Relaxed crystal structures

BaCrO4 (Pnma), no spin, relaxed in r2SCAN+U:
{"group": "Pnma", "cell": {"a": 9.102, "b": 5.536, "c": 7.336}, "sites": [["Ba", "4c", 0.1835, 0.25, 0.1558], ["Cr", "4c", 0.058, 0.25, 0.6937], ["O", "4c", 0.1824, 0.25, 0.5334], ["O", "4c", 0.3908, 0.25, 0.8859], ["O", "8d", 0.0815, 0.0092, 0.8221]]}
